Relaxed structures from a DFT study of aniline adsorbed on fluorinated bixbyite Y2O3(111), with 3.1 bridging F per nm²

They can include metastable forms and reference structures, such as a clean host or a free molecule. Learned potentials proposed many of the starting structures, and made any amorphous part.

A slab (C6F12H7NO66Y48), relaxed in r2SCAN+rVV10 with the first 43 atoms held:
140
Lattice="14.9658 0 0 -7.4829 12.9608 0 0 0 30" pbc="T T F"
F 4.047 0.017 5.001
F 12.923 3.493 5
F 5.474 9.456 5.006
F 0.049 6.609 5.212
F -1.782 9.61 5.212
F 1.732 9.696 5.212
O 3.622 6.319 5.573
O -3.82 6.661 5.574
O 0.197 12.935 5.573
O 10.936 0.109 5.799
O 9.258 3.16 5.781
O 2.113 3.43 5.799
O 5.593 3.358 5.781
O 7.597 6.435 5.781
O 9.4 9.412 5.8
Y -1.974 5.538 6.064
Y 3.67 8.479 6.064
Y -1.698 11.896 6.064
Y 3.773 2.04 6.223
Y 7.346 2.067 6.154
Y 11.31 2.242 6.223
Y 9.499 5.325 6.154
Y 5.602 5.561 6.154
Y 7.366 8.671 6.223
Y 0 8.637 6.348
Y 1.764 5.469 6.401
Y -3.626 8.694 6.401
Y 1.86 11.75 6.401
Y 0.272 2.369 6.498
Y -5.563 11.536 6.499
Y 5.291 12.004 6.497
O 1.866 0.789 6.745
O 13.347 1.215 6.743
O 7.237 10.947 6.746
O 5.519 0.789 7.097
O 11.52 4.381 7.097
O -0.263 4.499 7.071
O 5.409 7.783 7.095
O 3.713 10.479 7.072
O -3.451 10.934 7.072
O -1.658 7.551 7.281
O 1.77 7.746 7.28
O -0.112 10.617 7.281
O 7.579 2.322 8.294
O 5.703 5.231 8.293
O 9.164 5.399 8.293
O 11.049 1.952 8.457
O 3.65 2.411 8.458
O 7.748 8.59 8.456
O 2.031 5.139 8.613
O -4.04 8.629 8.617
O 2.012 12.153 8.612
O 0.253 2.145 8.725
O -5.745 11.662 8.727
O 5.494 12.102 8.723
Y 2.118 0.927 9.102
Y 13.1 1.365 9.097
Y 7.229 10.66 9.098
Y 5.637 1.329 9.185
Y 10.996 4.218 9.187
Y 5.815 7.411 9.185
Y 0.004 4.327 9.313
Y 7.482 4.319 9.345
Y -3.732 10.787 9.318
Y 3.727 10.802 9.308
Y 9.154 1.237 9.436
Y 3.975 4.412 9.437
Y 9.321 7.308 9.433
Y 1.867 7.255 9.497
Y -2.127 7.708 9.511
Y 0.264 10.952 9.502
O 1.976 9.48 9.84
O -0.265 6.497 9.887
O -1.713 9.937 9.885
O 4.031 0 10.008
O 12.948 3.483 9.996
O 5.466 9.468 9.999
O 7.221 0.073 10.159
O 11.297 6.221 10.16
O 3.932 6.666 10.154
O 5.792 3.217 10.364
O 9.282 3.407 10.367
O 7.372 6.331 10.364
O 13.194 0.883 11.334
O 1.651 1.085 11.336
O 7.592 10.987 11.331
O 9.583 0.862 11.514
O 3.446 4.223 11.518
O 9.419 7.862 11.504
O 0.279 4.178 11.561
O -3.987 10.617 11.576
O 3.715 11.113 11.572
O 1.642 7.361 11.817
O -1.907 7.862 11.845
O 0.3 10.704 11.839
Y -0.301 6.304 12.13
Y 2.188 9.518 12.091
Y -1.842 10.074 12.119
Y -1.749 3.174 12.199
Y 5.611 9.857 12.201
Y -3.856 12.883 12.213
Y 7.482 12.959 12.264
Y 7.619 0.012 12.388
Y 3.67 6.352 12.382
Y -3.807 6.608 12.399
Y 9.376 3.082 12.516
Y 5.459 3.302 12.513
Y 7.615 6.578 12.513
Y 11.309 0.183 12.555
Y 1.975 3.081 12.556
Y 9.159 9.698 12.55
O -2.135 5.208 12.793
O 4.05 8.49 12.813
O -1.895 12.198 12.823
O 7.375 2.218 12.87
O 9.367 5.283 12.878
O 5.71 5.463 12.876
O 3.813 1.949 13.064
O 11.369 2.333 13.057
O 7.261 8.677 13.055
F -0.05 2.034 13.408
F 5.739 11.9 13.412
F -5.698 11.98 13.405
F 2.151 5.093 13.692
F -4.293 8.479 13.741
F 1.971 12.458 13.803
N 1.806 9.768 14.614
H 1.778 10.78 14.735
H 1.592 7.136 14.941
C 0.627 9.069 14.896
H -0.625 10.826 14.938
C 0.651 7.673 15.006
H 2.653 9.344 14.971
C -0.596 9.741 14.994
C -0.53 6.969 15.216
C -1.771 9.024 15.204
H -0.494 5.89 15.318
C -1.747 7.637 15.307
H -2.715 9.548 15.291
H -2.666 7.088 15.47

A slab (C6F12H7NO66Y48), relaxed in r2SCAN+rVV10 with the first 43 atoms held:
140
Lattice="14.9658 0 0 -7.4829 12.9608 0 0 0 30" pbc="T T F"
F 4.047 0.017 5.001
F 12.923 3.493 5
F 5.474 9.456 5.006
F 0.049 6.609 5.212
F -1.782 9.61 5.212
F 1.732 9.696 5.212
O 3.622 6.319 5.573
O -3.82 6.661 5.574
O 0.197 12.935 5.573
O 10.936 0.109 5.799
O 9.258 3.16 5.781
O 2.113 3.43 5.799
O 5.593 3.358 5.781
O 7.597 6.435 5.781
O 9.4 9.412 5.8
Y -1.974 5.538 6.064
Y 3.67 8.479 6.064
Y -1.698 11.896 6.064
Y 3.773 2.04 6.223
Y 7.346 2.067 6.154
Y 11.31 2.242 6.223
Y 9.499 5.325 6.154
Y 5.602 5.561 6.154
Y 7.366 8.671 6.223
Y 0 8.637 6.348
Y 1.764 5.469 6.401
Y -3.626 8.694 6.401
Y 1.86 11.75 6.401
Y 0.272 2.369 6.498
Y -5.563 11.536 6.499
Y 5.291 12.004 6.497
O 1.866 0.789 6.745
O 13.347 1.215 6.743
O 7.237 10.947 6.746
O 5.519 0.789 7.097
O 11.52 4.381 7.097
O -0.263 4.499 7.071
O 5.409 7.783 7.095
O 3.713 10.479 7.072
O -3.451 10.934 7.072
O -1.658 7.551 7.281
O 1.77 7.746 7.28
O -0.112 10.617 7.281
O 7.582 2.319 8.294
O 5.706 5.233 8.293
O 9.163 5.4 8.294
O 11.05 1.95 8.458
O 3.651 2.411 8.457
O 7.748 8.588 8.457
O 2.028 5.144 8.616
O -4.051 8.623 8.612
O 2.014 12.146 8.614
O 0.253 2.148 8.726
O -5.748 11.663 8.723
O 5.495 12.102 8.725
Y 2.118 0.926 9.098
Y 13.102 1.365 9.101
Y 7.23 10.658 9.098
Y 5.638 1.327 9.186
Y 10.994 4.213 9.185
Y 5.813 7.41 9.186
Y 0.005 4.33 9.317
Y 7.483 4.317 9.345
Y -3.738 10.784 9.307
Y 3.73 10.796 9.313
Y 9.155 1.232 9.438
Y 3.975 4.414 9.432
Y 9.315 7.305 9.438
Y 1.868 7.26 9.511
Y -2.136 7.708 9.501
Y 0.264 10.946 9.498
O -1.717 9.928 9.839
O -0.268 6.504 9.883
O 1.986 9.478 9.888
O 12.948 3.486 10.007
O 5.472 9.466 9.997
O -3.452 12.957 9.999
O 7.224 0.067 10.155
O 11.289 6.213 10.159
O 3.927 6.67 10.16
O 5.796 3.215 10.364
O 9.282 3.403 10.365
O 7.372 6.332 10.367
O 13.197 0.882 11.335
O 1.651 1.075 11.33
O 7.601 10.979 11.335
O 9.583 0.868 11.52
O 3.446 4.221 11.501
O 9.425 7.863 11.517
O 0.279 4.194 11.575
O -4.002 10.618 11.569
O 3.723 11.107 11.562
O 1.625 7.371 11.847
O -1.938 7.863 11.837
O 0.283 10.696 11.82
Y -0.324 6.322 12.118
Y 2.171 9.541 12.13
Y -1.858 10.091 12.09
Y -1.749 3.174 12.212
Y 5.606 9.854 12.2
Y -3.862 12.886 12.201
Y 7.482 12.956 12.263
Y 3.661 6.354 12.4
Y 11.145 6.59 12.387
Y 0.143 12.958 12.383
Y 1.986 3.075 12.548
Y 9.375 3.073 12.514
Y 5.46 3.301 12.512
Y 7.607 6.574 12.517
Y 11.307 0.165 12.557
Y 9.152 9.699 12.556
O -2.137 5.214 12.821
O 4.037 8.502 12.794
O -1.898 12.216 12.814
O 7.377 2.209 12.877
O 9.356 5.274 12.872
O 5.705 5.466 12.878
O 3.819 1.944 13.053
O 11.368 2.322 13.065
O 7.26 8.675 13.06
F -0.046 2.031 13.404
F 5.744 11.895 13.408
F -5.695 11.977 13.412
F 2.292 4.987 13.742
F 1.992 12.269 13.693
F -4.269 8.453 13.795
N -1.82 9.636 14.61
H -2.694 9.13 14.743
H -1.606 6.999 14.933
C -0.645 8.93 14.893
H 0.606 10.692 14.936
C -0.663 7.534 14.995
C 0.574 9.609 15.007
H -1.85 10.583 14.965
C 0.52 6.837 15.219
C 1.749 8.898 15.235
H 0.499 5.757 15.309
C 1.731 7.511 15.335
H 2.685 9.436 15.342
H 2.644 6.958 15.511

A slab (C6F12H7NO66Y48), relaxed in r2SCAN+rVV10 with the first 43 atoms held:
140
Lattice="14.9658 0 0 -7.4829 12.9608 0 0 0 30" pbc="T T F"
F 4.047 0.017 5.001
F 12.923 3.493 5
F 5.474 9.456 5.006
F 0.049 6.609 5.212
F -1.782 9.61 5.212
F 1.732 9.696 5.212
O 3.622 6.319 5.573
O -3.82 6.661 5.574
O 0.197 12.935 5.573
O 10.936 0.109 5.799
O 9.258 3.16 5.781
O 2.113 3.43 5.799
O 5.593 3.358 5.781
O 7.597 6.435 5.781
O 9.4 9.412 5.8
Y -1.974 5.538 6.064
Y 3.67 8.479 6.064
Y -1.698 11.896 6.064
Y 3.773 2.04 6.223
Y 7.346 2.067 6.154
Y 11.31 2.242 6.223
Y 9.499 5.325 6.154
Y 5.602 5.561 6.154
Y 7.366 8.671 6.223
Y 0 8.637 6.348
Y 1.764 5.469 6.401
Y -3.626 8.694 6.401
Y 1.86 11.75 6.401
Y 0.272 2.369 6.498
Y -5.563 11.536 6.499
Y 5.291 12.004 6.497
O 1.866 0.789 6.745
O 13.347 1.215 6.743
O 7.237 10.947 6.746
O 5.519 0.789 7.097
O 11.52 4.381 7.097
O -0.263 4.499 7.071
O 5.409 7.783 7.095
O 3.713 10.479 7.072
O -3.451 10.934 7.072
O -1.658 7.551 7.281
O 1.77 7.746 7.28
O -0.112 10.617 7.281
O 7.579 2.318 8.295
O 5.703 5.231 8.294
O 9.163 5.4 8.294
O 11.047 1.95 8.458
O 3.652 2.413 8.458
O 7.748 8.59 8.458
O 2.035 5.14 8.613
O -4.045 8.626 8.615
O 2.007 12.146 8.616
O 0.253 2.146 8.723
O -5.747 11.665 8.726
O 5.493 12.102 8.725
Y 2.118 0.929 9.101
Y 13.103 1.367 9.097
Y 7.229 10.66 9.102
Y 5.635 1.33 9.185
Y 10.992 4.212 9.186
Y 5.817 7.411 9.185
Y 0.006 4.33 9.311
Y 7.482 4.318 9.344
Y -3.734 10.788 9.312
Y 3.727 10.798 9.315
Y 9.153 1.231 9.436
Y 3.977 4.414 9.441
Y 9.319 7.307 9.438
Y 1.872 7.258 9.501
Y -2.127 7.704 9.503
Y 0.256 10.943 9.505
O -0.257 6.499 9.874
O 1.978 9.482 9.877
O -1.722 9.933 9.881
O 4.032 0.003 10.005
O 12.947 3.487 9.998
O 5.468 9.466 10.005
O 7.214 0.064 10.162
O 11.292 6.213 10.156
O 3.936 6.667 10.158
O 5.796 3.215 10.369
O 9.277 3.401 10.367
O 7.373 6.33 10.366
O 13.204 0.887 11.328
O 1.655 1.089 11.335
O 7.6 10.984 11.334
O 9.575 0.856 11.516
O 3.449 4.226 11.523
O 9.422 7.857 11.518
O 0.28 4.181 11.558
O -4 10.629 11.56
O 3.711 11.108 11.569
O 1.644 7.372 11.807
O -1.914 7.848 11.808
O 0.275 10.691 11.84
Y -0.295 6.312 12.123
Y 2.165 9.527 12.117
Y -1.879 10.052 12.125
Y -1.746 3.183 12.203
Y 5.603 9.854 12.211
Y -3.863 12.889 12.207
Y 0.003 -0.001 12.262
Y 3.665 6.36 12.389
Y -3.803 6.6 12.385
Y 0.134 12.947 12.377
Y 11.322 0.18 12.541
Y 9.368 3.071 12.516
Y 5.46 3.301 12.518
Y 7.614 6.575 12.515
Y 1.975 3.088 12.559
Y 9.165 9.702 12.553
O -2.121 5.221 12.813
O 4.025 8.507 12.819
O -1.914 12.189 12.85
O 7.37 2.192 12.888
O 9.365 5.277 12.873
O 5.709 5.465 12.878
O 11.367 2.336 13.044
O 3.813 1.951 13.067
O 7.266 8.677 13.058
F -0.049 2.036 13.404
F 5.744 11.903 13.402
F -5.694 11.982 13.406
F 2.145 5.104 13.682
F -4.149 8.547 13.682
F 2.045 12.396 13.763
C -0.024 7.351 14.905
H -2.172 7.481 14.92
C -1.239 8.031 14.923
H 0.012 6.266 14.952
H 2.114 7.583 14.964
C 1.159 8.095 14.953
C -1.288 9.42 14.98
C 1.134 9.479 15.015
H -0.992 11.995 14.997
H -2.249 9.919 15.074
H 2.058 10.043 15.121
C -0.1 10.173 15.068
H 0.732 12.02 15.118
N -0.137 11.518 15.255

A slab (C6F12H7NO66Y48), relaxed in r2SCAN+rVV10 with the first 43 atoms held:
140
Lattice="14.9658 0 0 -7.4829 12.9608 0 0 0 30" pbc="T T F"
F 4.047 0.017 5.001
F 12.923 3.493 5
F 5.474 9.456 5.006
F 0.049 6.609 5.212
F -1.782 9.61 5.212
F 1.732 9.696 5.212
O 3.622 6.319 5.573
O -3.82 6.661 5.574
O 0.197 12.935 5.573
O 10.936 0.109 5.799
O 9.258 3.16 5.781
O 2.113 3.43 5.799
O 5.593 3.358 5.781
O 7.597 6.435 5.781
O 9.4 9.412 5.8
Y -1.974 5.538 6.064
Y 3.67 8.479 6.064
Y -1.698 11.896 6.064
Y 3.773 2.04 6.223
Y 7.346 2.067 6.154
Y 11.31 2.242 6.223
Y 9.499 5.325 6.154
Y 5.602 5.561 6.154
Y 7.366 8.671 6.223
Y 0 8.637 6.348
Y 1.764 5.469 6.401
Y -3.626 8.694 6.401
Y 1.86 11.75 6.401
Y 0.272 2.369 6.498
Y -5.563 11.536 6.499
Y 5.291 12.004 6.497
O 1.866 0.789 6.745
O 13.347 1.215 6.743
O 7.237 10.947 6.746
O 5.519 0.789 7.097
O 11.52 4.381 7.097
O -0.263 4.499 7.071
O 5.409 7.783 7.095
O 3.713 10.479 7.072
O -3.451 10.934 7.072
O -1.658 7.551 7.281
O 1.77 7.746 7.28
O -0.112 10.617 7.281
O 7.581 2.314 8.297
O 5.704 5.229 8.295
O 9.163 5.399 8.296
O 11.044 1.948 8.463
O 3.654 2.415 8.458
O 7.752 8.587 8.459
O 2.039 5.141 8.614
O -4.045 8.622 8.614
O 2.009 12.146 8.617
O 0.253 2.15 8.72
O -5.75 11.665 8.722
O 5.495 12.103 8.724
Y 2.117 0.932 9.093
Y 13.103 1.37 9.094
Y 7.23 10.659 9.1
Y 5.642 1.321 9.19
Y 10.99 4.207 9.187
Y 5.821 7.409 9.185
Y 0.007 4.331 9.308
Y 7.483 4.314 9.344
Y -3.737 10.788 9.306
Y 3.73 10.799 9.31
Y 3.979 4.411 9.444
Y 9.322 7.304 9.443
Y 9.145 1.225 9.455
Y 1.877 7.26 9.499
Y -2.127 7.703 9.503
Y 0.256 10.95 9.511
O -0.252 6.502 9.875
O 1.982 9.484 9.874
O -1.723 9.933 9.876
O 4.024 0.002 9.989
O -2.018 3.493 9.997
O 5.472 9.463 10.003
O 7.217 0.061 10.178
O 11.295 6.21 10.161
O 3.94 6.667 10.161
O 5.8 3.21 10.375
O 9.274 3.399 10.374
O 7.375 6.327 10.368
O 13.22 0.897 11.321
O 1.654 1.098 11.328
O 7.603 10.983 11.333
O 9.564 0.854 11.537
O 3.454 4.228 11.529
O 9.428 7.85 11.527
O -4.016 10.626 11.546
O 0.284 4.185 11.552
O 3.726 11.109 11.557
O 1.652 7.379 11.809
O -1.907 7.848 11.81
O 0.28 10.682 11.85
Y -0.283 6.316 12.117
Y 2.178 9.534 12.108
Y -1.889 10.058 12.11
Y -1.74 3.19 12.201
Y 5.611 9.855 12.208
Y -3.874 12.892 12.188
Y 0.008 0.002 12.257
Y 3.67 6.361 12.39
Y -3.794 6.597 12.388
Y 0.14 12.92 12.443
Y 11.338 0.185 12.529
Y 9.367 3.063 12.522
Y 5.464 3.292 12.523
Y 7.618 6.57 12.517
Y 1.975 3.092 12.558
Y 9.167 9.701 12.551
O -2.103 5.23 12.829
O 4.032 8.509 12.823
O -1.936 12.193 12.78
O 7.371 2.182 12.927
O 9.371 5.274 12.882
O 5.712 5.458 12.885
O 11.374 2.345 13.036
O 3.808 1.952 13.074
O 7.269 8.674 13.06
F -0.045 2.039 13.404
F 5.756 11.905 13.397
F -5.693 11.983 13.406
F 2.12 5.124 13.674
F -4.119 8.566 13.677
F 2.162 12.387 13.783
C 0.049 7.59 14.927
H -2.102 7.697 14.946
C -1.173 8.254 14.942
H 0.1 6.506 14.978
H 2.188 7.851 14.983
C 1.223 8.348 14.965
C -1.236 9.646 14.979
C 1.181 9.734 15.003
C -0.057 10.41 15.024
H -2.202 10.138 15.055
H 2.096 10.314 15.074
N -0.105 11.783 15.058
H -0.987 12.207 15.3
H 0.733 12.259 15.355
